Relaxed point defects in Mn2BiRh3 (P4/nmm)

Each is one defect in a periodic cell, named by the atoms that it adds and removes. Nearby atoms may have rearranged, and its site needn't be the most stable one. Unless it was free, the lattice is the bulk crystal's, which may come from another functional.

One interstitial H atom (Bi8HMn16Rh24, net moment 81 μB), relaxed in r2SCAN with the lattice free:
49
Lattice="8.8962 -0.0093 -0.0034 -4.4478 -4.4391 9.542 -17.7824 -17.7652 19.0841" pbc="T T T"
Bi 0.006 -2.215 3.099
Bi 4.469 -2.23 3.101
Rh 2.239 -2.234 4.724
Rh -2.209 -2.218 4.752
Bi -2.211 -4.437 6.396
Bi 2.238 -4.433 6.38
H 0.711 -7.358 8.025
Rh -2.214 -6.665 8.012
Rh -6.618 -6.631 8.019
Rh -4.437 -4.441 8.02
Rh 0.018 -4.434 8.012
Mn -4.417 -6.66 9.498
Mn -6.639 -8.896 9.561
Mn -2.217 -8.887 9.553
Mn -0.031 -6.617 9.555
Rh -8.881 -8.878 11.016
Rh -4.43 -8.883 11.024
Rh -6.656 -6.653 11.016
Rh -2.215 -6.66 11.031
Bi -8.88 -11.092 12.641
Bi -4.425 -11.109 12.634
Mn -6.657 -8.877 12.595
Mn -2.206 -8.889 12.595
Rh -11.1 -11.101 14.296
Rh -6.653 -11.096 14.277
Rh -8.878 -8.878 14.294
Rh -4.438 -8.882 14.277
Bi -11.071 -13.351 15.902
Bi -6.663 -13.324 15.922
Mn -4.458 -11.076 15.906
Mn -8.87 -11.099 15.969
Rh -15.541 -15.537 17.562
Rh -11.101 -15.544 17.557
Rh -13.351 -13.355 17.562
Rh -8.877 -13.32 17.557
Mn -13.322 -15.557 19.04
Mn -8.875 -15.546 19.027
Mn -15.547 -17.761 19.091
Mn -11.095 -17.756 19.095
Rh -17.768 -17.759 20.563
Rh -13.322 -17.758 20.573
Rh -15.549 -15.54 20.563
Rh -11.1 -15.544 20.566
Mn -15.547 -17.761 22.14
Mn -11.093 -17.767 22.137
Rh -17.768 -17.76 23.838
Rh -13.309 -17.765 23.809
Mn -17.77 -19.99 25.511
Mn -13.316 -19.992 25.522
